Relaxed point defects in K2SrNb6Cl18 (R-3)

Each is one defect in a periodic cell, named by the atoms that it adds and removes. Nearby atoms may have rearranged, and its site needn't be the most stable one. Unless it was free, the lattice is the bulk crystal's, which may come from another functional.

K in place of one Cl atom (Cl53K7Nb18Sr3, charge +1, atomic moments summing to 0.8 μB), relaxed in r2SCAN:
81
Lattice="-4.6981 2.7124 8.7086 -9.3962 5.4249 -8.7086 -14.0943 -8.1373 0" pbc="T T T"
K -18.684 0.144 -7.247
Cl -15.365 1.221 -7.171
Cl -12.154 2.433 -7.23
Nb -13.006 4.099 -5.588
Nb -13.494 1.202 -5.534
Nb -15.758 3.07 -5.548
Cl -20.857 0.488 -4.49
Cl -18.493 -2.033 -4.445
Cl -24.081 -0.692 -4.406
Cl -10.839 4.034 -4.412
Cl -21.651 -3.49 -4.34
Cl -14.656 -0.596 -4.295
Cl -11.411 0.609 -4.349
Cl -17.311 1.593 -4.318
Cl -7.854 1.192 -4.132
Nb -17.191 -5.59 -3.224
Nb -19.511 -3.892 -3.161
Nb -12.384 2.564 -3.187
Nb -14.647 4.431 -3.185
Nb -15.15 1.541 -3.14
Nb -5.678 1.286 -3.047
Cl -19.681 2.169 -1.754
Cl -20.376 -1.913 -1.67
Cl -10.715 -1.817 -1.725
Cl -10.249 2.302 -1.679
Cl -17.553 -3.79 -1.566
Cl -25.987 -0.187 -1.621
Cl -16.443 -0.137 -1.578
Cl -22.777 0.846 -1.602
Cl -12.767 4.41 -1.563
K -23.469 -2.721 -1.461
Cl -6.834 -0.461 -1.483
Cl -3.778 0.949 -1.452
Cl -13.354 1.055 -1.47
Cl -16.008 3.205 -1.499
K -13.826 -1.989 -1.427
Cl -6.626 2.931 -1.429
Sr -18.919 -0.011 -0.009
Sr -9.285 0.094 -0.036
Sr -13.855 7.471 0.531
Cl -12.806 -6.279 1.412
K -18.802 -5.387 1.411
Cl -15.424 -4.247 1.423
Cl -12.188 -3.072 1.378
Cl -14.858 -0.854 1.447
Cl -21.612 -3.034 1.487
Cl -24.487 -1.082 1.494
Cl -5.383 -0.801 1.496
Cl -11.761 0.24 1.497
Cl -21.386 0.328 1.533
K -14.331 2.335 1.459
Cl -8.492 -2.136 1.643
Cl -2.253 0.336 1.556
Cl -10.622 3.632 1.623
Cl -17.953 -2.183 1.65
Cl -7.787 1.835 1.726
Cl -17.446 1.892 1.667
Cl -13.365 5.216 1.905
Nb -13.545 -4.309 3.061
Nb -15.793 -2.435 3.108
Nb -22.586 -1.419 3.104
Nb -13.029 -1.428 3.05
Nb -8.741 3.772 3.199
Nb -11.114 5.426 3.272
Cl -10.864 -1.536 4.212
Cl -13.501 0.677 4.248
Cl -17.348 -3.941 4.323
Cl -20.37 -1.343 4.298
Cl -16.783 -0.526 4.339
Cl -4.107 0.8 4.271
Cl -7.341 -0.433 4.355
Cl -6.58 3.388 4.402
Cl -9.753 1.912 4.484
Nb -12.407 -3.008 5.442
Nb -15.15 -4.007 5.49
Nb -14.657 -1.115 5.46
K -18.828 -3.368 7.019
Cl -6.023 1.049 7.046
Cl -12.786 -1.18 7.082
Cl -15.971 -2.343 7.186
K -9.345 -0.109 7.269

K in place of one Cl atom (Cl53K7Nb18Sr3, charge -1, atomic moments summing to 0.9 μB), loosely relaxed in r2SCAN:
81
Lattice="-4.6981 2.7124 8.7086 -9.3962 5.4249 -8.7086 -14.0943 -8.1373 0" pbc="T T T"
Sr -9.158 4.866 -8.136
K -18.818 0.052 -7.289
Cl -15.326 1.23 -7.161
Cl -12.128 2.456 -7.194
Nb -13.467 1.197 -5.518
Nb -15.748 3.052 -5.522
Nb -13 4.1 -5.542
Cl -18.493 -1.991 -4.451
Cl -20.91 0.507 -4.394
Cl -10.84 4.029 -4.357
Cl -21.653 -3.467 -4.339
Cl -24.075 -0.661 -4.348
Cl -14.62 -0.621 -4.305
Cl -11.389 0.601 -4.332
Cl -17.302 1.56 -4.313
Cl -7.887 1.206 -4.178
Nb -17.6 -5.566 -3.535
Nb -12.382 2.533 -3.158
Nb -14.65 4.398 -3.151
Nb -19.528 -3.831 -3.115
Nb -15.14 1.5 -3.137
Nb -5.738 1.221 -3.031
Cl -10.846 -1.797 -1.714
Cl -19.733 2.212 -1.662
Cl -10.256 2.267 -1.654
Cl -20.352 -1.848 -1.599
Cl -26.116 -0.186 -1.614
Cl -16.445 -0.184 -1.614
Cl -17.522 -3.839 -1.524
Cl -3.778 0.87 -1.452
Cl -13.353 0.984 -1.465
Cl -16.012 3.15 -1.485
Cl -12.779 4.359 -1.519
K -23.41 -2.717 -1.419
K -13.966 -2.136 -1.395
Cl -6.881 -0.533 -1.445
Cl -22.865 0.888 -1.436
Cl -6.669 2.928 -1.432
Sr -18.871 0.032 0.011
Sr -9.329 0.029 -0.025
K -18.779 -5.33 1.259
Cl -15.338 -4.185 1.278
Cl -21.606 -3.024 1.425
Cl -12.14 -3.029 1.447
Cl -14.815 -0.783 1.447
Cl -12.758 -6.256 1.488
Cl -24.459 -1.039 1.473
Cl -5.372 -0.81 1.534
Cl -17.928 -2.167 1.589
Cl -11.717 0.27 1.596
Cl -21.251 0.442 1.586
Cl -2.265 0.362 1.629
Cl -7.749 1.764 1.647
K -14.144 2.396 1.562
Cl -10.645 3.671 1.562
Cl -8.49 -2.168 1.682
Cl -17.355 1.93 1.665
Cl -13.318 5.32 1.895
Nb -15.772 -2.438 3.046
Nb -22.516 -1.35 3.049
Nb -13.579 -4.277 3.07
Nb -13.05 -1.418 3.124
Nb -8.731 3.702 3.112
Nb -10.986 5.444 3.336
Cl -17.298 -3.998 4.209
Cl -10.906 -1.53 4.332
Cl -20.305 -1.361 4.348
Cl -16.829 -0.55 4.299
Cl -13.55 0.69 4.32
Cl -4.118 0.777 4.331
Cl -6.556 3.321 4.325
Cl -7.342 -0.459 4.385
Cl -9.793 1.872 4.436
Nb -12.503 -3.011 5.524
Nb -14.749 -1.13 5.484
Nb -15.211 -4.001 5.593
K -19.08 -3.465 6.643
Cl -6.023 0.998 7.107
Cl -16.177 -2.304 7.192
Cl -12.91 -1.173 7.166
K -9.292 0.011 7.275

Sr in place of one K atom (Cl54K5Nb18Sr4, charge +1), relaxed in r2SCAN:
81
Lattice="-4.6981 2.7124 8.7086 -9.3962 5.4249 -8.7086 -14.0943 -8.1373 0" pbc="T T T"
K -18.77 0.056 -7.256
Cl -15.287 1.156 -7.171
Cl -12.104 2.451 -7.186
Cl -21.952 -0.849 -7.085
Nb -13.041 4.083 -5.564
Nb -13.429 1.168 -5.525
Nb -15.754 2.97 -5.544
Cl -21.605 -3.325 -4.384
Cl -20.717 0.562 -4.376
Cl -7.942 1.385 -4.417
Cl -10.866 4.094 -4.351
Cl -18.392 -1.999 -4.35
Cl -23.899 -0.783 -4.348
Cl -14.531 -0.671 -4.301
Cl -11.332 0.641 -4.315
Cl -17.264 1.446 -4.33
Nb -17.167 -5.651 -3.176
Nb -19.504 -3.877 -3.195
Nb -5.792 1.352 -3.204
Nb -12.402 2.548 -3.164
Nb -14.719 4.335 -3.17
Nb -15.109 1.423 -3.133
Cl -15.033 -5.875 -1.65
Cl -7.054 -0.382 -1.691
Cl -20.545 -1.931 -1.64
Cl -10.878 -1.943 -1.614
Cl -25.655 -0.559 -1.634
Cl -16.383 -0.306 -1.595
Cl -4.009 0.865 -1.55
Cl -19.635 2.2 -1.644
Cl -10.182 2.469 -1.633
Cl -6.736 2.959 -1.553
Sr -9.415 5.423 -1.621
Cl -17.665 -3.846 -1.532
Cl -22.693 0.815 -1.509
Cl -13.295 0.947 -1.489
Cl -16.031 3.049 -1.5
Cl -12.852 4.35 -1.516
K -14.086 -2.7 -1.427
Sr -18.792 -0.018 0.048
Sr -9.401 -0.003 -0.003
Cl -10.624 3.885 1.437
Cl -15.298 -4.319 1.525
Cl -21.58 -2.963 1.471
Cl -12.116 -3.007 1.507
Cl -24.258 -0.886 1.462
Cl -14.842 -0.915 1.539
Cl -5.431 -0.862 1.497
K -14.13 2.666 1.452
K -4.69 2.688 1.458
Cl -8.49 -2.228 1.639
Cl -11.785 0.34 1.643
Cl -2.374 0.371 1.608
Cl -7.903 1.908 1.609
Cl -13.238 5.886 1.596
Cl -17.917 -2.292 1.672
Cl -21.206 0.377 1.655
Cl -17.283 1.885 1.681
Nb -22.496 -1.362 3.149
Nb -8.79 3.859 3.129
Nb -11.117 5.646 3.117
Nb -13.42 -4.316 3.152
Nb -15.759 -2.533 3.181
Nb -13.037 -1.409 3.168
Cl -7.408 -0.556 4.34
Cl -4.217 0.754 4.321
Cl -9.903 1.997 4.303
Cl -6.709 3.322 4.335
Cl -17.261 -4.086 4.389
Cl -20.35 -1.387 4.359
Cl -10.87 -1.443 4.351
Cl -16.812 -0.661 4.395
Cl -13.614 0.661 4.374
Nb -15.078 -4.104 5.546
Nb -12.373 -2.988 5.546
Nb -14.708 -1.198 5.571
Cl -6.2 0.881 7.033
Cl -16.025 -2.529 7.215
Cl -12.839 -1.202 7.206
K -9.396 -0.019 7.264
Sr -18.786 -5.406 8.68

Sr in place of one Nb atom (Cl54K6Nb17Sr4, charge +1, atomic moments summing to 1.6 μB), loosely relaxed in r2SCAN:
81
Lattice="-4.6981 2.7124 8.7086 -9.3962 5.4249 -8.7086 -14.0943 -8.1373 0" pbc="T T T"
Sr -9.368 5.357 -8.6
Cl -15.323 1.159 -7.18
Cl -12.13 2.463 -7.166
K -18.725 -0.093 -7.103
Cl -21.952 -0.823 -7.03
Nb -13.467 1.165 -5.527
Nb -15.796 2.972 -5.549
Nb -13.063 4.075 -5.534
Cl -21.616 -3.428 -4.45
Cl -18.146 -1.984 -4.459
Cl -7.891 1.231 -4.445
Cl -23.988 -0.659 -4.324
Cl -14.6 -0.682 -4.341
Cl -20.806 0.621 -4.284
Cl -11.398 0.611 -4.32
Cl -17.333 1.465 -4.345
Cl -10.914 4.021 -4.331
Nb -16.907 -5.763 -3.197
Nb -5.794 1.213 -3.226
Nb -15.18 1.396 -3.15
Nb -12.442 2.493 -3.137
Nb -14.757 4.312 -3.147
Sr -19.637 -3.162 -2.499
Cl -14.805 -6.09 -1.732
Cl -10.968 -1.813 -1.732
Cl -6.992 -0.563 -1.743
Cl -25.854 -0.286 -1.648
Cl -16.488 -0.336 -1.65
Cl -10.321 2.243 -1.63
Cl -19.739 2.348 -1.616
K -14.152 -2.711 -1.474
Cl -13.401 0.885 -1.501
Cl -3.98 0.944 -1.549
Cl -22.887 1.078 -1.474
Cl -6.788 2.705 -1.501
Cl -16.096 3.016 -1.505
Cl -12.903 4.294 -1.496
Cl -17.211 -4.004 -1.442
K -9.683 5.434 -1.394
Cl -20.907 -1.299 -1.129
Sr -9.352 -0.017 -0.072
Sr -18.774 0.182 0.083
Cl -14.814 -0.881 1.43
K -14.073 2.659 1.357
K -4.663 2.662 1.374
Cl -15.287 -4.293 1.493
Cl -12.109 -2.999 1.52
Cl -17.899 -2.237 1.516
Cl -5.446 -0.855 1.517
Cl -10.54 3.798 1.518
Cl -21.458 -3.076 1.566
Cl -8.526 -2.239 1.633
Cl -24.146 -0.976 1.562
Cl -11.743 0.352 1.599
Cl -7.843 1.787 1.647
Cl -13.157 5.743 1.598
Cl -2.389 0.383 1.66
Cl -17.22 1.945 1.691
Cl -21.064 0.323 1.775
Nb -15.797 -2.456 3.073
Nb -13.045 -1.345 3.103
Nb -8.687 3.732 3.145
Nb -13.456 -4.281 3.153
Nb -22.315 -1.447 3.21
Nb -11.075 5.551 3.186
Cl -16.833 -0.54 4.221
Cl -17.322 -3.972 4.269
Cl -20.12 -1.564 4.311
Cl -10.921 -1.393 4.339
Cl -13.654 0.739 4.257
Cl -9.811 1.9 4.334
Cl -7.437 -0.564 4.358
Cl -4.222 0.726 4.374
Cl -6.633 3.151 4.358
Nb -15.209 -3.991 5.53
Nb -14.793 -1.061 5.488
Nb -12.454 -2.878 5.559
Cl -16.158 -2.336 7.101
Cl -12.961 -1.058 7.141
Cl -6.218 0.852 7.084
K -9.336 -0.03 7.342

Sr in place of one Nb atom (Cl54K6Nb17Sr4, charge -1, atomic moments summing to 1.7 μB), loosely relaxed in r2SCAN:
81
Lattice="-4.6981 2.7124 8.7086 -9.3962 5.4249 -8.7086 -14.0943 -8.1373 0" pbc="T T T"
Sr -9.361 5.36 -8.62
K -18.751 -0.192 -7.151
Cl -15.305 1.157 -7.195
Cl -12.12 2.461 -7.182
Cl -21.966 -0.817 -7.049
Nb -15.775 2.962 -5.552
Nb -13.454 1.165 -5.537
Nb -13.051 4.062 -5.535
Cl -21.65 -3.411 -4.474
Cl -18.15 -1.947 -4.546
Cl -7.871 1.237 -4.468
Cl -14.58 -0.694 -4.359
Cl -17.315 1.449 -4.359
Cl -23.975 -0.671 -4.327
Cl -20.783 0.614 -4.308
Cl -11.378 0.602 -4.333
Cl -10.9 4.012 -4.332
Nb -17.029 -5.794 -3.2
Nb -5.745 1.324 -3.242
Nb -15.159 1.385 -3.165
Nb -14.74 4.29 -3.157
Nb -12.433 2.482 -3.148
Sr -19.622 -3.16 -2.618
Cl -14.869 -6.1 -1.694
Cl -10.946 -1.831 -1.721
Cl -7.019 -0.49 -1.719
Cl -16.467 -0.363 -1.67
Cl -25.838 -0.297 -1.656
Cl -10.31 2.234 -1.639
Cl -19.711 2.342 -1.628
Cl -15.588 6.245 -1.627
K -14.235 -2.865 -1.496
Cl -3.943 0.768 -1.541
Cl -13.386 0.872 -1.509
Cl -22.862 1.055 -1.474
Cl -6.734 2.777 -1.451
Cl -16.081 2.995 -1.514
Cl -12.885 4.28 -1.503
Cl -17.32 -4.057 -1.372
K -9.603 5.417 -1.326
Cl -20.837 -1.307 -1.172
Sr -9.339 -0.021 -0.073
Sr -18.748 0.166 0.075
K -4.718 2.648 1.229
Cl -14.807 -0.877 1.434
K -13.975 2.685 1.446
Cl -15.294 -4.291 1.494
Cl -21.428 -3.098 1.522
Cl -12.104 -3.004 1.508
Cl -24.153 -0.942 1.504
Cl -5.43 -0.864 1.509
Cl -10.551 3.804 1.494
Cl -17.887 -2.211 1.553
Cl -8.505 -2.248 1.629
Cl -11.737 0.329 1.589
Cl -7.855 1.753 1.648
Cl -13.17 5.764 1.564
Cl -21.047 0.324 1.714
Cl -2.375 0.372 1.67
Cl -17.198 1.947 1.674
Nb -15.772 -2.455 3.096
Nb -22.339 -1.485 3.143
Nb -13.045 -1.366 3.117
Nb -8.691 3.752 3.139
Nb -13.458 -4.266 3.161
Nb -11.03 5.555 3.199
Cl -16.822 -0.539 4.249
Cl -17.312 -3.977 4.278
Cl -10.897 -1.397 4.334
Cl -13.624 0.738 4.269
Cl -9.844 1.928 4.332
Cl -6.608 3.181 4.323
Cl -20.199 -1.489 4.388
Cl -7.425 -0.573 4.352
Cl -4.215 0.716 4.37
Nb -15.181 -3.985 5.517
Nb -12.451 -2.887 5.541
Nb -14.76 -1.086 5.486
Cl -16.132 -2.349 7.122
Cl -12.927 -1.07 7.151
K -9.373 0.096 7.211

Sr in place of one Nb atom (Cl54K6Nb17Sr4, charge -3), loosely relaxed in r2SCAN:
81
Lattice="-4.6981 2.7124 8.7086 -9.3962 5.4249 -8.7086 -14.0943 -8.1373 0" pbc="T T T"
Sr -9.368 5.387 -8.628
K -18.754 -0.287 -7.157
Cl -15.307 1.148 -7.198
Cl -12.121 2.449 -7.186
Nb -15.767 2.956 -5.552
Nb -13.458 1.16 -5.532
Nb -13.053 4.053 -5.534
Cl -21.707 -3.353 -4.503
Cl -18.193 -1.891 -4.536
Cl -7.92 1.324 -4.418
Cl -17.314 1.457 -4.351
Cl -23.981 -0.653 -4.33
Cl -14.593 -0.69 -4.346
Cl -20.778 0.619 -4.312
Cl -11.386 0.594 -4.326
Cl -10.909 4 -4.32
Nb -5.674 1.388 -3.251
Nb -17.082 -5.778 -3.175
Nb -15.164 1.393 -3.148
Nb -12.444 2.475 -3.137
Nb -14.735 4.285 -3.141
Sr -19.62 -3.261 -2.7
Cl -10.938 -1.832 -1.693
Cl -7.027 -0.487 -1.686
Cl -25.836 -0.302 -1.669
Cl -14.852 -6.064 -1.642
K -14.341 -2.905 -1.559
Cl -16.477 -0.34 -1.642
Cl -10.327 2.214 -1.629
Cl -19.699 2.345 -1.627
Cl -15.574 6.244 -1.619
Cl -3.943 0.745 -1.483
Cl -13.393 0.866 -1.486
Cl -22.849 1.038 -1.479
Cl -16.081 3.003 -1.486
Cl -12.879 4.272 -1.486
Cl -6.776 2.795 -1.419
Cl -17.346 -4.031 -1.3
Cl -20.781 -1.338 -1.234
K -9.499 5.354 -1.229
Sr -9.311 -0.009 -0.068
Sr -18.794 0.148 0.098
K -4.832 2.686 1.184
Cl -24.179 -0.932 1.424
Cl -15.298 -4.266 1.51
Cl -21.468 -3.065 1.535
Cl -12.104 -2.993 1.507
Cl -14.807 -0.862 1.458
Cl -5.424 -0.879 1.496
Cl -10.595 3.79 1.478
Cl -13.226 5.797 1.522
Cl -8.511 -2.259 1.632
Cl -17.881 -2.186 1.59
Cl -11.732 0.318 1.593
K -13.884 2.743 1.551
Cl -12.581 -6.217 1.655
Cl -21.074 0.34 1.708
Cl -2.37 0.375 1.688
Cl -7.873 1.73 1.663
Cl -17.198 1.932 1.682
Nb -15.775 -2.44 3.122
Nb -13.041 -1.362 3.131
Nb -13.457 -4.25 3.168
Nb -22.466 -1.524 3.227
Nb -8.729 3.775 3.164
Nb -11.025 5.605 3.157
Cl -17.32 -3.961 4.299
Cl -10.887 -1.394 4.343
Cl -16.832 -0.533 4.289
Cl -13.613 0.739 4.294
Cl -6.615 3.191 4.335
Cl -20.222 -1.463 4.417
Cl -7.415 -0.578 4.355
Cl -4.215 0.705 4.373
Cl -9.883 1.928 4.356
Nb -15.183 -3.977 5.527
Nb -12.446 -2.887 5.544
Nb -14.758 -1.086 5.505
Cl -16.126 -2.349 7.149
Cl -12.919 -1.079 7.166
K -9.354 0.2 7.165

Sr in place of one Nb atom (Cl54K6Nb17Sr4, charge -2, atomic moments summing to 0.9 μB), loosely relaxed in r2SCAN:
81
Lattice="-4.6981 2.7124 8.7086 -9.3962 5.4249 -8.7086 -14.0943 -8.1373 0" pbc="T T T"
Sr -9.363 5.381 -8.623
K -18.763 -0.286 -7.162
Cl -15.307 1.155 -7.187
Cl -12.127 2.452 -7.174
Nb -13.46 1.157 -5.528
Nb -15.776 2.959 -5.544
Nb -13.048 4.057 -5.527
Cl -21.697 -3.36 -4.515
Cl -18.198 -1.905 -4.533
Cl -7.899 1.322 -4.423
Cl -17.317 1.452 -4.35
Cl -23.978 -0.655 -4.327
Cl -14.592 -0.696 -4.347
Cl -20.784 0.627 -4.308
Cl -11.386 0.589 -4.324
Cl -10.903 3.999 -4.323
Nb -5.67 1.404 -3.26
Nb -17.019 -5.816 -3.158
Nb -15.165 1.385 -3.154
Nb -12.438 2.474 -3.141
Nb -14.739 4.289 -3.149
Sr -19.633 -3.205 -2.663
Cl -10.942 -1.832 -1.697
Cl -7.016 -0.463 -1.691
Cl -25.831 -0.301 -1.663
Cl -14.823 -6.068 -1.644
Cl -16.478 -0.335 -1.645
Cl -10.33 2.213 -1.634
Cl -19.701 2.351 -1.625
Cl -15.577 6.239 -1.62
K -14.341 -2.89 -1.541
Cl -3.939 0.755 -1.497
Cl -13.394 0.868 -1.498
Cl -22.85 1.05 -1.474
Cl -16.08 3.001 -1.506
Cl -12.883 4.272 -1.501
Cl -6.758 2.803 -1.433
Cl -17.336 -4.044 -1.316
Cl -20.81 -1.313 -1.206
K -9.512 5.352 -1.241
Sr -9.318 -0.019 -0.069
Sr -18.795 0.16 0.109
K -4.817 2.689 1.194
Cl -24.178 -0.954 1.437
Cl -15.3 -4.269 1.51
Cl -21.475 -3.061 1.546
Cl -12.111 -2.989 1.513
Cl -14.81 -0.858 1.454
Cl -5.428 -0.872 1.517
K -13.894 2.719 1.54
Cl -10.589 3.774 1.476
Cl -13.239 5.774 1.512
Cl -8.509 -2.256 1.641
Cl -17.878 -2.187 1.585
Cl -11.738 0.318 1.592
Cl -12.58 -6.215 1.656
Cl -21.084 0.326 1.729
Cl -2.373 0.37 1.688
Cl -7.872 1.735 1.655
Cl -17.2 1.944 1.681
Nb -15.773 -2.439 3.116
Nb -13.046 -1.357 3.129
Nb -11.058 5.597 3.123
Nb -13.459 -4.251 3.167
Nb -22.482 -1.53 3.239
Nb -8.72 3.761 3.159
Cl -17.311 -3.961 4.298
Cl -10.895 -1.391 4.341
Cl -16.823 -0.529 4.282
Cl -13.614 0.747 4.293
Cl -6.604 3.161 4.318
Cl -20.238 -1.476 4.412
Cl -7.421 -0.573 4.357
Cl -4.209 0.709 4.378
Cl -9.884 1.938 4.357
Nb -15.179 -3.978 5.529
Nb -12.447 -2.882 5.55
Nb -14.754 -1.08 5.505
Cl -16.117 -2.346 7.144
Cl -12.918 -1.07 7.167
K -9.365 0.189 7.165

Sr in place of one Cl atom (Cl53K6Nb18Sr4, charge +1), loosely relaxed in r2SCAN:
81
Lattice="-4.6981 2.7124 8.7086 -9.3962 5.4249 -8.7086 -14.0943 -8.1373 0" pbc="T T T"
K -18.752 0.103 -7.336
Cl -15.344 1.068 -7.179
Cl -12.139 2.297 -7.24
Cl -22.43 -1.047 -6.644
Nb -15.799 2.897 -5.577
Nb -13.087 3.91 -5.634
Nb -13.478 1.051 -5.549
Sr -24.881 -1.317 -4.963
Cl -10.854 3.918 -4.456
Cl -20.692 0.682 -4.38
Cl -21.555 -3.268 -4.268
Cl -18.33 -1.968 -4.29
Cl -14.603 -0.738 -4.303
Cl -11.392 0.537 -4.338
Cl -17.311 1.418 -4.333
Cl -7.929 1.471 -4.348
Nb -12.432 2.438 -3.176
Nb -14.717 4.259 -3.216
Nb -17.13 -5.643 -3.131
Nb -19.436 -3.826 -3.111
Nb -15.159 1.36 -3.145
Nb -5.771 1.404 -3.145
Cl -25.415 -0.68 -2.069
Cl -10.297 2.237 -1.665
Cl -14.975 -5.915 -1.609
Cl -20.305 -1.884 -1.581
Cl -10.88 -1.808 -1.639
Cl -16.415 -0.324 -1.603
Cl -7.037 -0.319 -1.642
Cl -19.561 2.332 -1.641
Cl -12.847 4.297 -1.582
Cl -17.571 -3.85 -1.471
Cl -13.364 0.894 -1.502
Cl -3.984 0.882 -1.505
Cl -22.638 0.981 -1.48
Cl -16.032 3.03 -1.531
Cl -6.691 3.004 -1.477
K -13.962 -2.757 -1.332
K -9.195 5.189 -1.101
Sr -27.945 -0.053 -0.257
Sr -18.823 0.036 0.011
Sr -9.41 0.004 0.029
K -19.033 -5.113 1.314
Cl -12.087 -2.897 1.44
Cl -5.453 -0.976 1.435
Cl -2.35 0.158 1.398
Cl -24.255 -0.794 1.548
Cl -14.828 -0.803 1.537
K -14.108 2.666 1.503
Cl -10.654 3.917 1.541
Cl -15.318 -4.265 1.597
Cl -21.518 -2.933 1.562
Cl -8.517 -2.261 1.645
Cl -11.774 0.465 1.628
Cl -7.934 1.948 1.641
Cl -13.216 5.978 1.624
Cl -17.903 -2.176 1.702
Cl -21.19 0.4 1.706
Cl -17.292 1.81 1.694
Nb -15.729 -2.381 3.209
Nb -22.461 -1.321 3.211
Nb -13.006 -1.299 3.154
Nb -8.789 3.9 3.186
Nb -11.094 5.719 3.192
Nb -13.443 -4.134 3.284
Cl -4.261 0.691 4.146
Cl -10.823 -1.318 4.319
Cl -7.389 -0.586 4.292
Cl -17.192 -4.076 4.377
Cl -20.304 -1.395 4.403
Cl -16.808 -0.55 4.433
Cl -13.598 0.768 4.369
Cl -9.91 2.045 4.353
Cl -6.692 3.328 4.36
Nb -14.947 -3.928 5.497
Nb -12.314 -2.826 5.565
Nb -14.691 -1.075 5.606
Cl -6.13 0.857 6.97
Cl -12.797 -1.048 7.219
K -9.43 0.045 7.17
Cl -16.037 -2.375 7.348

Sr in place of one Cl atom (Cl53K6Nb18Sr4, charge +3), loosely relaxed in r2SCAN:
81
Lattice="-4.6981 2.7124 8.7086 -9.3962 5.4249 -8.7086 -14.0943 -8.1373 0" pbc="T T T"
K -18.552 0.117 -7.409
Cl -15.388 1.239 -7.176
Cl -12.195 2.579 -7.105
Sr -9.518 5.194 -6.449
Nb -13.543 1.215 -5.515
Nb -15.894 3.008 -5.492
Nb -13.221 4.131 -5.46
Cl -20.763 0.593 -4.767
Cl -23.869 -0.684 -4.617
Cl -18.394 -1.997 -4.369
Cl -14.655 -0.652 -4.356
Cl -21.59 -3.387 -4.348
Cl -11.444 0.662 -4.338
Cl -7.851 1.331 -4.273
Cl -17.378 1.431 -4.345
Cl -11.021 4.17 -4.212
Nb -17.224 -5.55 -3.178
Nb -19.46 -3.838 -3.133
Nb -5.717 1.344 -3.078
Nb -15.241 1.41 -3.128
Nb -12.519 2.508 -3.106
Nb -14.836 4.307 -3.057
Cl -19.598 2.216 -1.895
Cl -25.416 -0.509 -1.794
Cl -22.558 0.836 -1.783
Cl -20.336 -1.901 -1.657
Cl -10.733 -1.908 -1.691
Cl -16.487 -0.345 -1.651
Cl -6.904 -0.37 -1.561
Cl -10.345 2.254 -1.637
Cl -17.558 -3.797 -1.498
K -13.924 -2.235 -1.534
Cl -13.438 0.901 -1.485
Cl -6.664 2.982 -1.473
Cl -3.831 0.983 -1.444
Cl -16.15 2.997 -1.437
Cl -12.957 4.282 -1.445
Cl -15.605 6.305 -1.416
K -9.293 5.233 -1.2
Sr -18.853 0.082 -0.034
Sr -9.344 0.054 -0.006
Cl -13.101 -6.344 0.72
Cl -12.202 -2.902 1.244
Cl -15.422 -4.132 1.333
K -18.893 -5.227 1.375
Cl -14.898 -0.755 1.437
K -14.285 2.549 1.43
Cl -24.299 -0.942 1.539
Cl -11.806 0.432 1.511
Cl -21.484 -2.982 1.58
Cl -5.584 -0.795 1.607
Cl -21.254 0.359 1.627
Cl -17.409 1.984 1.65
Cl -10.522 3.741 1.597
Cl -13.101 5.517 1.589
Cl -8.589 -2.199 1.66
Cl -17.976 -2.123 1.687
Cl -2.694 0.521 1.681
Cl -7.804 1.894 1.767
Nb -13.498 -4.162 2.89
Nb -13.036 -1.299 2.987
Nb -15.783 -2.382 3.062
Nb -22.47 -1.346 3.161
Nb -8.707 3.833 3.219
Nb -11.037 5.539 3.2
Cl -10.858 -1.388 4.114
Cl -17.273 -4.016 4.315
Cl -13.555 0.74 4.265
Cl -20.3 -1.349 4.447
Cl -16.778 -0.544 4.355
Cl -7.529 -0.553 4.477
Cl -4.374 0.813 4.484
Cl -9.773 1.997 4.46
Cl -6.546 3.42 4.513
Nb -12.302 -2.947 5.307
Nb -14.979 -4.028 5.37
Nb -14.637 -1.115 5.441
Sr -18.611 -5.08 6.824
Cl -12.74 -1.192 7.016
Cl -15.924 -2.494 7.07
K -9.42 -0.089 7.345
